Relaxed structures: F-43m GaAs(111)A on P21/m Zn3Mo2O9(001)

8 cells of GaAs(111)A on 2 of Zn3Mo2O9(001), with [10-1] along [100]; the film is strained by +2.5% and −3.4% in the plane and +0.3% along its normal. The learned potential PET-MAD placed the film on the substrate, for up to three pairs of terminations. DFT then relaxed up to 6 Å on each side of the interface, with the rest of the substrate held and the rest of the film rigid, and the same atoms of each slab alone.

The strained slab of F-43m GaAs(111)A alone (56 As and 56 Ga atoms), relaxed in r2SCAN+rVV10:
112
Lattice="0 7.7214 0 -14.1818 0 0 0 0 35.84" pbc="T T F"
As -8.986 2.149 6.572
As -1.895 6.01 6.574
Ga -8.008 0.529 8.333
Ga -10.93 2.15 8.344
Ga -8.008 3.77 8.332
Ga -0.916 4.389 8.335
Ga -3.84 6.01 8.347
Ga -0.917 7.631 8.335
Ga -4.27 2.15 8.927
Ga -11.358 6.011 8.927
As -5.512 0.114 9.077
As -12.601 0.325 9.077
As -1.852 2.15 9.098
As -12.601 3.975 9.077
As -5.512 4.186 9.077
As -8.94 6.011 9.098
As -8.997 2.15 9.824
As -1.906 6.011 9.825
Ga -12.603 0.249 11.65
Ga -5.512 0.193 11.65
Ga -12.603 4.054 11.65
Ga -1.925 2.151 11.664
Ga -5.512 4.11 11.65
Ga -9.015 6.012 11.664
Ga -9.025 2.151 12.112
Ga -1.934 6.012 12.113
As -10.261 0.221 12.592
As -3.17 0.221 12.592
As -13.806 2.151 12.592
As -6.716 2.151 12.592
As -10.261 4.082 12.592
As -3.17 4.082 12.592
As -13.806 6.012 12.592
As -6.716 6.012 12.592
Ga -10.228 0.22 15.04
Ga -3.137 0.22 15.04
Ga -13.773 2.15 15.04
Ga -6.682 2.15 15.04
Ga -10.228 4.081 15.04
Ga -3.137 4.081 15.04
Ga -13.773 6.011 15.04
Ga -6.682 6.011 15.04
As -7.897 0.221 15.864
As -0.807 0.221 15.864
As -11.443 2.151 15.864
As -4.352 2.151 15.864
As -7.897 4.082 15.864
As -0.807 4.082 15.864
As -11.443 6.012 15.864
As -4.352 6.012 15.864
Ga -7.864 0.22 18.312
Ga -0.773 0.22 18.312
Ga -11.409 2.15 18.312
Ga -4.319 2.15 18.312
Ga -7.864 4.081 18.312
Ga -0.773 4.081 18.312
Ga -11.409 6.011 18.312
Ga -4.319 6.011 18.312
As -12.625 0.221 19.137
As -5.534 0.221 19.137
As -9.079 2.151 19.137
As -1.988 2.151 19.137
As -12.625 4.082 19.137
As -5.534 4.082 19.137
As -9.079 6.012 19.137
As -1.988 6.012 19.137
Ga -12.591 0.22 21.584
Ga -5.5 0.22 21.584
Ga -9.046 2.15 21.584
Ga -1.955 2.15 21.584
Ga -12.591 4.081 21.584
Ga -5.5 4.081 21.584
Ga -9.046 6.011 21.584
Ga -1.955 6.011 21.584
As -10.261 0.221 22.409
As -3.17 0.221 22.409
As -13.806 2.151 22.409
As -6.716 2.151 22.409
As -10.261 4.082 22.409
As -3.17 4.082 22.409
As -13.806 6.012 22.409
As -6.716 6.012 22.409
Ga -10.293 0.235 24.867
Ga -3.203 0.209 24.868
Ga -13.812 2.153 24.862
Ga -6.75 2.154 24.858
Ga -10.293 4.069 24.868
Ga -3.203 4.096 24.867
Ga -13.841 6.014 24.858
Ga -6.721 6.014 24.862
As -7.972 0.203 25.692
As -0.881 0.243 25.694
As -11.511 2.152 25.672
As -4.408 2.153 25.691
As -7.972 4.104 25.694
As -0.881 4.064 25.692
As -11.499 6.013 25.691
As -4.42 6.013 25.672
Ga -7.755 0.596 28.111
Ga -4.964 2.149 28.084
Ga -11.53 2.152 28.122
Ga -7.754 3.706 28.111
Ga -0.664 4.456 28.111
Ga -12.055 6.01 28.084
Ga -4.439 6.013 28.122
Ga -0.663 7.567 28.111
As -5.645 0.156 29.212
As -12.734 0.283 29.208
As -9.258 2.152 29.199
As -12.735 4.017 29.212
As -5.644 4.144 29.208
As -2.168 6.013 29.199
